Relaxed point defects in AlBi12O20 (I23)

Each is one defect in a periodic cell, named by the atoms that it adds and removes. Nearby atoms may have rearranged, and its site needn't be the most stable one. Unless it was free, the lattice is the bulk crystal's, which may come from another functional.

One O vacancy (Al2Bi24O39), relaxed in r2SCAN:
65
Lattice="0 0 -10.1041 0 10.1041 0 10.1041 0 0" pbc="T T T"
Bi 1.759 3.357 -10.079
O 6.324 2.468 -9.981
Bi 8.276 6.736 -9.953
O 3.674 7.639 -9.9
Al 0.414 0.414 -9.69
O 0.877 8.887 -9.252
O 8.887 0.852 -9.227
O 7.546 5.181 -8.734
O 1.468 1.468 -8.636
O 2.614 4.671 -8.624
Bi 6.998 9.952 -8.366
Bi 3.357 0.025 -8.345
Bi 5.109 3.36 -8.243
Bi 4.918 6.823 -8.184
O 8.1 8.101 -8.108
O 9.907 3.636 -7.595
O 0.123 6.324 -7.636
O 4.671 1.48 -7.49
O 5.119 8.775 -7.488
O 6.953 3.116 -7.032
O 3.072 6.953 -6.988
Bi 10.006 8.286 -7.025
Bi 8.264 4.902 -6.784
Bi 0.025 1.759 -6.748
Bi 1.861 5.109 -6.744
O 2.509 9.907 -6.468
O 7.639 0.205 -6.43
O 4.039 4.039 -6.065
O 6.065 6.126 -6.076
O 1.48 2.614 -5.433
Bi 6.823 1.92 -5.186
O 8.828 7.595 -5.179
Bi 3.32 8.264 -5.202
Bi 3.36 1.861 -4.995
O 8.775 2.616 -4.985
Al 5.072 5.072 -5.032
Bi 6.857 8.237 -4.956
O 1.37 7.546 -4.923
O 6.126 4.028 -4.039
O 4.028 6.065 -3.978
O 2.468 0.123 -3.78
O 7.6 9.949 -3.679
Bi 0.152 8.276 -3.368
Bi 1.92 4.918 -3.281
O 3.116 3.072 -3.151
Bi 8.237 5.149 -3.247
Bi 9.952 1.738 -3.106
O 6.987 6.987 -3.117
O 5.181 1.37 -2.558
O 0.205 3.674 -2.465
O 9.949 6.425 -2.504
O 4.925 8.828 -2.51
O 8.101 1.996 -2.004
O 1.996 8.1 -2.003
Bi 5.149 6.857 -1.867
Bi 6.736 0.152 -1.828
Bi 4.902 3.32 -1.841
Bi 3.079 10.006 -1.818
O 7.595 4.925 -1.276
O 2.616 5.119 -1.33
O 0.852 0.877 -1.217
O 3.636 2.509 -0.198
Bi 1.738 6.998 -0.152
O 6.425 7.6 -0.156
Bi 8.286 3.079 -0.098
